Relaxed structures: amorphous As22Se65.5S12.5

A learned potential made each cell by melting and quenching, and set its density. DFT then relaxed only the atoms.

A cell of the glass (As18S10Se53), relaxed in r2SCAN-D3:
81
Lattice="13.5156 0 0 0 13.5156 0 0 0 13.5156" pbc="T T T"
Se 2.21 9.048 0.012
Se 6.229 5.31 0.261
As 11.634 0.025 0.363
As 8.412 1.619 0.453
Se 10.047 5.196 0.88
Se 0.326 4.1 1.055
Se 6.448 0.39 1.197
Se 5.364 8.486 1.511
Se 0.14 11.115 1.499
Se 2.899 1.627 2.018
Se 7.32 4.302 2.083
S 11.134 8.813 2.143
As 8.895 11.156 2.23
As 4.012 5.186 2.476
Se 11.384 4.887 2.838
As 1.23 2.961 3.086
Se 7.379 12.891 3.062
S 5.555 3.857 3.435
Se 4.463 7.381 3.419
As 12.299 10.307 3.387
Se 11.057 2.687 3.495
Se 10.683 12.098 3.571
As 9.693 7.93 3.669
Se 7.936 9.574 3.801
Se 2.534 10.315 4.149
Se 2.549 4.578 4.297
Se 8.934 3.048 4.626
Se 1.293 12.213 4.838
Se 4.643 10.747 5.076
As 12.664 7.035 5.387
S 8.54 1.104 5.483
Se 10.854 8.613 5.699
As 13.466 3.76 5.992
Se 3.422 0.736 6.44
S 12.547 1.747 6.418
Se 8.595 6.687 6.54
Se 11.604 5.216 6.573
Se 5.172 9.161 6.721
Se 6.801 5.162 6.764
Se 0.672 7.902 7.016
As 1.194 11.542 7.152
Se 12.314 11.925 7.226
Se 8.587 1.335 7.74
Se 4.837 1.991 7.759
Se 1.263 3.702 8.023
Se 8.458 10.278 8.038
S 2.042 13.487 8.055
Se 6.562 0.371 8.246
As 13.27 1.922 8.572
Se 4.05 6.273 8.612
Se 8.246 7.966 8.559
As 12.512 8.114 8.749
Se 7.179 4.314 8.913
Se 4.602 9.903 8.859
Se 11.313 3.23 9.393
Se 3.126 8.134 9.62
As 12.1 11.635 9.596
Se 9.716 11.115 9.805
S 13.374 9.809 9.952
As 5.663 5.654 10.298
Se 13.229 6.444 10.314
Se 10.638 1.224 10.391
As 10.902 6.176 10.854
S 4.401 3.93 11.046
Se 7.061 8.614 11.436
Se 5.84 12.172 11.447
Se 3.246 0.698 11.861
Se 12.503 1.143 11.908
Se 7.442 2.374 11.897
Se 2.399 10.732 11.907
Se 10.8 8.133 12.207
Se 11.114 4.341 12.484
Se 7.125 10.688 12.659
As 5.401 3.18 12.906
Se 8.598 7.664 12.916
S 1.812 3.669 12.994
As 3.964 12.209 12.978
Se 9.44 13.107 13.068
S 4.033 7.818 13.399
S 12.189 11.395 13.413
As 1.603 1.484 13.459

A cell of the glass (As18S10Se53), relaxed in r2SCAN-D3:
81
Lattice="13.5156 0 0 0 13.5156 0 0 0 13.5156" pbc="T T T"
Se 8.805 4.542 0.033
As 5.352 0.91 0.091
Se 7.74 0.625 0.297
As 11.433 7.702 0.501
As 10.953 3.724 0.661
S 6.39 10.673 0.74
Se 2.195 2.384 0.764
As 13.232 10.757 0.885
Se 2.88 5.85 1.152
Se 3.221 11.958 1.411
Se 10.198 9.562 1.553
S 12.797 1.134 1.835
Se 4.915 5.206 1.773
Se 8.484 6.001 1.946
Se 7.565 2.225 2.009
Se 10.659 1.727 2.083
As 0.349 3.092 2.12
Se 12.842 7.011 2.331
S 5.245 8.176 3.337
Se 3.223 8.895 3.265
Se 9.806 4.967 3.576
Se 5.583 12.857 3.598
Se 0.99 11.44 3.886
As 7.477 0.831 4.006
As 11.204 6.897 4.086
Se 1.283 2.988 4.383
Se 3.649 0.447 4.502
Se 6.466 9.566 4.724
Se 6.348 2.762 4.854
As 12.528 3.572 4.99
Se 8.102 7.941 4.978
As 12.41 11.081 5.013
Se 2.093 8.297 5.313
As 3.252 6.231 5.497
Se 2.613 12.152 5.506
As 6.653 6.014 5.553
Se 11.463 13.229 5.558
Se 12.549 5.871 5.766
Se 7.725 12.599 6.779
As 13.222 0.578 7.005
S 8.146 5.065 6.968
Se 5.027 6.951 7.005
S 13.327 10.455 6.981
Se 7.222 3.024 7.058
Se 12.352 2.792 7.243
Se 1.966 5.231 7.282
As 3.884 3.746 7.388
As 11.684 9.034 7.575
Se 2.917 1.58 7.802
Se 5.79 12.454 7.939
Se 9.42 0.146 8.25
Se 7.217 8.98 8.409
S 1.608 8.405 9.02
Se 13.048 7.704 9.126
S 10.6 10.328 9.094
Se 12.405 0.023 9.215
Se 2.408 11.953 9.21
Se 6.053 10.662 9.533
Se 4.465 4.426 9.616
Se 9.183 8.77 9.713
Se 2.078 1.961 10.009
Se 8.468 0.679 10.246
Se 7.86 2.975 10.186
As 5.507 2.381 10.335
As 0.937 13.423 10.44
Se 2.033 10.001 10.481
Se 12.546 4.368 11.143
Se 4.845 7.015 11.753
Se 4.874 12.968 11.766
Se 11.389 2.544 12.118
S 5.187 2.904 12.512
Se 7.334 9.647 12.555
As 2.267 4.245 12.778
S 0.183 5.183 12.82
Se 6.851 7.379 12.914
Se 13.17 8.922 12.851
Se 3.121 7.775 13.064
Se 10.094 10.822 13.107
As 4.463 10.99 13.113
Se 1.396 12.205 13.472
S 11.801 12.236 13.463

A cell of the glass (As18S10Se53), relaxed in r2SCAN-D3:
81
Lattice="13.5156 0 0 0 13.5156 0 0 0 13.5156" pbc="T T T"
As 8.849 10.626 0.026
As 5.675 1.814 0.322
Se 2.745 4.657 0.441
As 9.521 3.176 0.453
Se 10.908 1.251 0.631
Se 0.748 5.84 0.629
Se 0.794 9.414 0.759
Se 12.16 10.249 1.057
As 12.783 4.116 1.475
Se 5.599 6.843 1.507
Se 10.85 8.33 1.464
Se 6.109 0.045 1.897
Se 2.704 12.204 1.911
As 7.638 5.74 2.198
As 3.97 5.353 2.439
Se 4.017 0.351 2.954
Se 6.808 3.678 3.105
Se 2.288 6.909 3.249
Se 11.88 5.332 3.363
Se 13.008 0.62 3.701
Se 8.922 2.9 3.919
As 8.277 9.049 3.874
Se 1.306 3.529 4.237
Se 7.952 6.714 4.381
Se 5.178 10.372 4.617
Se 1.464 1.239 4.79
Se 3.626 7.556 5.066
Se 10.303 8.62 5.144
Se 11.601 1.827 5.163
As 12.659 4.044 5.222
S 11.457 10.467 5.496
S 7.093 9.849 5.648
S 7.59 0.439 5.759
Se 4.027 5.322 6.045
Se 2.092 11.633 6.003
As 7.716 2.659 6.117
As 4.472 11.852 6.431
Se 4.476 2.137 6.785
Se 6.063 6.205 7.066
S 10.657 11.374 7.157
Se 1.547 8.718 7.548
As 7.583 12.89 7.729
Se 3.403 3.759 7.935
Se 8.903 5.655 7.912
Se 11.287 6.123 7.898
Se 0.599 6.669 7.975
Se 13.119 0.114 8.143
Se 0.879 2.142 8.1
Se 9.024 2.609 8.222
Se 4.642 10.342 8.342
As 1.585 12.249 8.358
S 9.322 0.444 8.654
As 10.928 9.656 8.68
S 5.712 0.238 8.786
Se 8.587 9.235 8.935
S 0.479 10.314 8.877
Se 5.348 6.46 9.278
As 13.216 3.548 9.794
As 8.764 7.044 9.937
Se 1.264 5.388 10.04
Se 5.516 11.9 9.977
Se 11.183 6.832 10.168
Se 5.456 4.344 10.325
Se 11.362 11.008 10.71
Se 2.58 9.209 11.121
Se 9.32 11.788 11.434
As 8.571 2.862 11.659
Se 6.122 9.023 11.656
Se 0.47 2.622 11.874
Se 1.353 12.252 11.924
As 12.174 1.022 12.052
Se 7.027 4.651 12.11
S 0.869 8.481 12.213
Se 7.269 0.923 12.265
Se 4.236 7.866 12.312
S 3.656 1.234 12.925
Se 9.397 8.317 13.099
As 3.476 12.538 13.09
S 13.386 13.105 13.308
Se 11.135 4.856 13.375
Se 6.45 10.673 13.37

A cell of the glass (As18S10Se53), relaxed in r2SCAN-D3:
81
Lattice="13.5156 0 0 0 13.5156 0 0 0 13.5156" pbc="T T T"
Se 3.317 12.512 0.134
Se 10.327 10.234 0.244
Se 9.774 1.078 0.31
Se 0.172 4.917 0.356
S 3.407 2.452 0.937
As 1.787 6.67 0.956
Se 5.635 2.508 1.422
Se 10.156 5.89 1.431
Se 6.513 6.558 1.434
Se 6.897 12.102 1.379
Se 5.563 10.128 1.481
As 7.545 8.748 1.629
Se 11.322 1.61 1.959
Se 0.367 10.398 2.047
As 3.028 12.821 2.458
S 2.691 1.646 2.619
S 2.977 5.737 2.667
Se 0.618 12.63 2.658
As 8.302 5.865 2.941
Se 8.571 11.88 2.954
Se 8.086 3.407 3.077
S 11.259 5.046 3.138
Se 13.37 7.4 3.338
As 10.36 3.027 3.687
As 1.256 5.517 4.083
As 1.064 9.323 4.085
Se 5.803 8.834 4.517
S 11.027 9.822 4.587
Se 8.007 0.018 4.657
Se 10.437 7.738 5.062
Se 4.211 2.911 5.193
Se 5.932 10.928 5.559
Se 10.075 0.288 5.662
Se 12.904 10.174 5.655
S 2.171 2.475 5.891
Se 2.454 6.487 5.905
Se 2.397 12.248 5.873
Se 6.705 7.27 6.047
Se 8.805 8.037 6.747
Se 4.099 11.068 7.007
Se 5.177 3.892 7.147
As 2.339 0.699 7.3
Se 7.14 2.599 7.369
As 8.5 4.655 7.371
As 0.586 6.603 7.418
Se 13.464 0.503 7.488
Se 10.814 4.024 7.586
Se 9.974 13.227 7.953
Se 1.277 8.704 8.413
Se 11.319 11.376 8.471
S 1.431 4.987 8.755
Se 7.792 10.263 8.822
Se 6.028 13.389 8.993
Se 4.701 8.72 9.326
As 10.809 2.42 9.429
Se 13.07 1.729 9.499
S 10.984 8.333 9.498
Se 8.501 5.151 9.731
As 9.851 10.232 10.031
As 7.625 1.28 10.154
As 2.627 7.742 10.151
Se 6.259 5.467 10.33
Se 2.895 12.022 10.267
S 0.343 5.421 10.49
As 6.643 11.58 10.524
Se 2.35 0.713 10.746
As 0.802 10.83 10.75
Se 6.018 7.709 10.976
Se 5.675 2.015 11.346
Se 8.502 12.845 11.401
Se 10.983 7.326 11.508
Se 11.381 3.519 11.566
Se 2.001 9.144 12.017
As 1.626 4.321 12.063
Se 13.331 12.242 12.409
S 9.517 2.915 12.611
Se 3.349 5.867 12.777
Se 12.108 8.694 12.94
Se 8.438 9.206 12.931
As 1.472 0.375 12.951
Se 6.198 3.639 12.991

A cell of the glass (As18S10Se54), relaxed in r2SCAN-D3:
82
Lattice="13.5744 0 0 0 13.5744 0 0 0 13.5744" pbc="T T T"
Se 11.339 6.352 0.148
Se 6.441 13.005 0.445
Se 4.216 7.967 0.585
As 12.884 9.662 0.601
Se 10.635 13.059 1.048
As 4.811 5.713 1.068
Se 10.375 3.117 1.177
Se 2.79 3.02 1.661
As 9.095 1.148 1.839
S 2.869 5.172 2.119
As 9.875 9.705 2.243
Se 7.402 9.851 2.188
Se 0.24 8.758 2.648
Se 2.916 11.292 2.608
Se 6.902 12.067 2.59
As 7.275 4.143 2.721
Se 9.644 4.562 2.844
Se 6.317 6.336 2.851
Se 4.247 1.874 3.085
As 0.575 11.023 3.331
S 9.996 7.808 3.459
Se 13.565 4.248 3.91
Se 3.926 9.568 3.851
As 1.382 0.592 4.209
Se 9.568 1.041 4.187
Se 10.383 11.028 4.191
Se 13.034 2.075 4.565
Se 7.318 1.464 4.783
S 7.14 3.635 4.935
S 3.191 1.668 5.032
S 5.437 10.642 5.023
As 10.731 8.905 5.306
Se 0.966 10.717 5.656
S 12.737 5.271 5.753
Se 3.697 4.896 5.852
Se 0.5 13.01 6.125
As 5.111 6.742 6.323
Se 0.163 7.107 6.382
Se 4.473 11.985 6.486
Se 8.679 8.632 6.581
Se 8.145 12.35 6.986
Se 3.439 8.231 7.337
Se 11.185 1.031 7.425
Se 9.542 2.695 7.413
As 4.972 3.594 7.452
Se 11.566 11.055 7.657
Se 6.175 5.555 8.177
Se 1.774 6.848 8.163
Se 5.13 10.944 8.47
As 10 12.747 8.451
As 9.508 7.899 8.675
Se 11.508 5.381 9.005
Se 6.191 0.878 9.146
S 3.442 3.282 9.142
As 7.074 12.223 9.12
Se 13.5 4.116 9.192
Se 9.78 3.869 9.42
Se 11.231 9.501 9.357
Se 0.532 0.369 9.657
S 7.542 8.448 9.747
Se 2.34 10.755 9.941
Se 2.681 13.181 9.937
Se 4.395 6.537 10.625
As 4.1 4.166 11.101
Se 0.809 4.958 11.14
S 0.567 10.574 11.127
Se 6.51 3.735 11.211
S 11.464 12.392 11.353
As 6.473 1.345 11.477
Se 5.781 10.224 11.497
Se 8.901 1.379 11.812
As 8.042 9.321 11.766
As 13.23 0.183 11.914
Se 12.014 2.279 11.975
Se 9.56 6.264 12.197
Se 2.918 7.295 12.312
As 9.535 12.695 12.485
Se 13.022 7.679 12.797
Se 0.235 3.381 12.917
Se 7.765 7.385 13.201
Se 1.36 10.631 13.275
Se 4.884 11.387 13.331
